Relaxed structures: amorphous Al66Hf21Si13 oxide

A learned potential made each cell by melting and quenching, and DFT then relaxed it at 0 K.

A cell of the glass, with its volume free (Al24Hf8O62Si5), relaxed in r2SCAN+rVV10:
99
Lattice="10.4822 0 0 0 10.4822 0 0 0 10.4822" pbc="T T T"
O 0.521 7.838 0.238
Al 3.456 10.316 0.154
Al 2.152 7.351 0.262
O 2.648 3.286 0.378
O 4.547 4.73 0.363
Al 8.57 6.275 0.351
Al 9.687 8.884 0.439
O 9.826 4.958 0.492
O 10.238 2.36 0.688
O 7.123 5.368 0.727
O 1.89 0.287 0.975
O 7.703 0.492 1.152
Si 3.19 4.511 1.282
O 8.538 7.751 1.268
O 4.696 0.107 1.37
Al 6.095 1.287 1.537
O 2.307 5.965 1.521
Si 9.879 3.661 1.581
O 9.962 9.894 1.865
Al 6.905 4.331 2.157
O 5.878 2.879 2.307
Al 1.181 9.822 2.297
O 8.492 3.704 2.362
O 2.055 8.237 2.419
O 5.755 7.967 2.456
O 0.606 3.861 2.625
Al 5.175 9.545 2.727
Al 8.374 10.46 2.684
O 3.412 4.042 2.773
Si 1.554 6.749 2.891
O 10.452 6.759 2.977
Al 8.948 7.596 3
O 6.445 0.308 3.195
O 5.909 5.158 3.358
Al 4.867 3.73 3.739
Al 6.036 6.933 3.854
O 8.724 9.116 3.864
O 3.877 9.934 3.875
O 8.618 1.188 4.002
O 7.934 6.548 3.951
O 1.064 10.472 3.971
O 2.002 5.905 4.221
Hf 1.331 3.787 4.441
O 2.678 2.257 4.463
Al 2.66 0.527 4.599
Al 6.874 1.416 4.576
O 4.455 7.147 4.747
O 5.42 2.399 4.833
Al 10.069 0.596 4.872
O 6.308 8.474 4.984
O 4.006 4.376 5.236
O 0.276 2.079 5.396
O 9.997 4.498 5.413
Al 8.717 5.738 5.377
Al 3.381 6 5.37
Hf 4.449 9.076 5.696
Hf 8 8.844 5.876
O 6.714 0.29 6.018
O 2.599 8.535 6.098
O 3.496 0.565 6.167
O 9.302 7.28 6.182
Hf 3.831 2.614 6.302
O 7.321 5.419 6.325
O 7.562 2.674 6.407
O 9.516 10.235 6.352
O 1.79 3.759 6.524
O 3.002 6.182 7.033
Hf 10.427 3.101 7.077
Si 6.853 1.436 7.207
Al 7.358 4.177 7.472
O 5.361 1.927 7.665
O 7.309 8.482 7.678
O 4.645 8.624 7.712
O 0.507 5.773 7.837
Al 9.99 7.207 7.809
Hf 2.629 7.94 7.986
O 0.544 8.65 8.037
O 3.566 3.702 8.087
Al 2.196 4.938 8.067
Al 10.044 10.212 8.086
O 8.954 3.947 8.241
O 7.89 1.052 8.341
O 0.413 1.277 8.295
Si 6.015 8.459 8.662
O 6.172 4.247 8.794
O 0.951 3.712 8.966
Al 10.085 4.952 9.176
O 9.011 6.525 9.165
O 2.484 6.282 9.379
O 5.829 7.083 9.43
O 3.308 1.193 9.516
Hf 4.631 2.822 9.519
O 6.131 9.712 9.635
O 9.117 9.84 9.59
Al 7.457 0.359 9.886
Al 5.866 5.505 9.973
O 3.074 8.711 10.003
Hf 1.343 1.924 10.058
O 6.149 1.805 10.303

A cell of the glass, with its volume free (Al24Hf8O62Si5), relaxed in r2SCAN+rVV10:
99
Lattice="10.5063 0 0 0 10.5063 0 0 0 10.5063" pbc="T T T"
O 8.242 0.809 0.133
O 9.837 6.105 0.072
O 3.175 7.108 0.263
Al 1.518 0.523 0.481
Al 5.027 6.705 0.488
Al 5.291 3.491 0.73
O 3.396 3.367 0.874
Hf 9.582 1.855 1.02
O 2.864 9.825 0.992
Al 9.678 4.787 1.182
Si 10.327 8.787 1.243
O 6.055 1.936 1.25
O 1.112 1.972 1.407
O 6.908 6.24 1.352
O 1.135 7.811 1.456
O 8.208 3.83 1.556
O 0.181 10.295 1.603
Al 2.954 8.176 1.709
Al 1.99 3.339 1.92
O 8.955 8.208 1.869
O 4.759 7.793 1.971
O 0.658 4.547 2.161
O 5.723 4.304 2.289
O 6.787 9.969 2.387
Si 7.347 4.952 2.458
Al 6.794 1.139 2.618
O 8.592 1.568 2.822
O 8.862 5.73 2.826
Al 5.987 8.603 2.966
O 2.276 2.885 3.578
Al 8.886 7.634 3.581
O 2.635 8.173 3.583
Al 0.015 5.177 3.735
O 0.01 6.974 3.849
O 5.715 1.843 3.935
Al 5.597 3.635 3.957
O 7.118 7.699 4.041
O 7.181 4.429 4.119
Al 9.371 2.004 4.327
O 5.034 9.361 4.265
O 3.039 0.235 4.484
Al 1.847 1.487 4.639
O 9.847 3.761 4.587
Al 1.537 7.17 4.635
Si 3.481 9.181 4.592
O 0.188 0.889 4.714
O 1.686 5.401 4.707
O 4.375 4.277 4.925
Al 2.718 3.984 4.951
O 8.989 9.041 4.998
O 8.01 2.236 5.365
Al 8.303 4.066 5.575
Al 7.358 8.598 5.608
Hf 5.156 0.833 5.692
O 0.866 8.09 5.928
O 2.354 2.563 5.95
O 3.336 8.513 6.03
Al 10.221 10.069 6.064
O 8.302 5.731 6.174
O 6.469 9.982 6.355
O 5.943 2.306 6.813
O 1.361 0.045 7.013
O 6.816 7.634 7.046
O 3.825 0.554 7.113
O 9.27 0.732 7.056
Al 7.82 1.829 7.09
O 5.971 5.063 7.444
Si 7.229 6.049 7.369
Si 0.413 7.793 7.434
Al 2.805 9.46 7.429
O 8.494 3.491 7.465
O 9.736 8.878 7.524
Hf 2.113 1.868 7.864
O 0.697 3.194 7.944
Al 5.372 3.523 8.005
O 0.196 6.311 8.006
O 3.597 3.409 8.36
O 1.691 8.231 8.388
O 7.271 0.78 8.461
Hf 6.072 9.194 8.467
Hf 9.898 4.462 8.606
O 4.016 9.074 8.699
O 8.075 5.992 8.788
Hf 9.2 10.376 8.922
O 7.831 8.963 9.382
O 2.71 0.941 9.646
O 5.968 2.932 9.576
O 0.176 0.873 9.807
Al 3.247 4.335 9.843
O 1.676 5.035 9.801
O 6.003 7.556 9.809
Hf 1.274 6.941 10.005
Al 6.599 1.335 10.112
O 10.129 8.595 10.133
Al 3.857 10.189 10.066
O 5.541 10.44 10.075
O 9.855 3.518 10.364
O 4.788 5.072 10.352
Hf 8.04 7.264 10.399

A cell of the glass, with its volume free (Al24Hf8O62Si5), relaxed in r2SCAN+rVV10:
99
Lattice="10.5958 0 0 0 10.5958 0 0 0 10.5958" pbc="T T T"
O 1.943 9.469 0.256
O 4.493 0.461 0.732
O 6.442 6.871 0.657
O 6.441 9.38 0.858
Al 6.737 5.232 1.009
O 9.102 1.872 1.235
Al 3.994 2.155 1.259
Al 6.168 0.56 1.42
Hf 0.465 8.78 1.467
O 8.505 5.182 1.609
Al 9.375 3.578 1.678
Si 6.314 8.015 1.747
O 5.598 2.24 2.029
O 2.774 1.956 2.423
O 5.879 4.841 2.42
O 10.08 10.227 2.37
O 10.506 7.155 2.476
O 0.243 3.509 2.624
O 4.968 8.156 2.591
Al 8.588 1.036 2.676
Al 8.894 6.499 2.716
O 7.563 7.745 2.844
O 1.916 8.603 2.903
O 6.976 0.373 2.992
O 8.178 2.976 3.117
Al 6.377 3.398 3.14
Al 3.616 8.767 3.422
O 1.823 5.382 3.56
Al 1.532 7.042 3.826
O 3.969 10.443 3.758
Si 1.053 4.034 3.91
Al 0.013 10.468 4.03
Al 2.917 1.417 4.061
O 9.263 1.009 4.296
O 8.747 6.237 4.418
O 3.243 7.483 4.598
O 1.402 0.604 4.821
O 2.132 3.101 4.762
Al 7.451 7.535 4.813
Hf 5.631 0.191 4.942
O 6.579 3.496 4.889
O 10.38 4.214 5.046
O 7.233 9.354 5.143
Hf 8.65 2.957 5.16
O 6.05 6.475 5.174
O 10.089 9.249 5.156
O 4.258 1.83 5.281
O 0.743 7.074 5.4
Al 4.316 6.486 5.516
O 4.309 4.756 5.866
O 7.172 1.25 6.1
Al 3.403 3.18 6.147
Al 6.222 4.776 6.104
Hf 9.801 5.955 6.206
O 4.793 9.694 6.268
Hf 8.641 10.326 6.297
Al 0.73 1.204 6.429
O 8.329 7.429 6.44
O 9.684 1.79 6.478
O 8.145 4.538 6.479
Al 0.637 8.55 6.476
O 1.993 2.049 7.215
O 4.193 7.221 7.217
O 0.011 10.256 7.224
O 2.062 9.084 7.417
Al 3.777 8.979 7.453
Al 6.66 1.944 7.665
O 6.107 3.602 7.691
O 6.477 5.93 7.666
O 10.545 7.433 7.687
O 3.691 3.344 7.949
O 10.112 4.674 7.995
Al 7.647 7.61 8.027
O 7.875 9.51 8.079
O 5.576 0.864 8.376
Si 5.184 6.643 8.413
O 8.107 2.372 8.579
Hf 7.957 4.445 8.604
Si 2.606 2.435 8.824
O 6.107 7.924 8.857
O 8.508 6.488 9.118
O 4.213 9.364 9.136
Hf 0.746 10.036 9.13
Al 4.914 3.934 9.207
O 4.423 5.633 9.343
Al 10.186 6.987 9.329
O 2.396 0.853 9.355
Hf 6.275 9.958 9.385
O 1.383 3.3 9.451
Si 0.206 4.354 9.466
O 10.11 0.721 9.664
Al 8.744 1.701 10.114
O 6.556 4.239 10.136
O 0.561 5.788 10.108
O 3.835 2.862 10.227
O 10.29 8.522 10.185
O 9.485 3.715 10.269
Al 3.359 10.302 10.304
O 7.198 0.85 10.536
